Relaxed crystal structures

Cs2PbF6 (Fm-3m), relaxed in r2SCANh:
{"group": "Fm-3m", "cell": {"a": 9.24}, "sites": [["Cs", "8c", 0.25, 0.25, 0.25], ["Pb", "4a", 0, 0, 0], ["F", "24e", 0.2232, 0, 0]]}
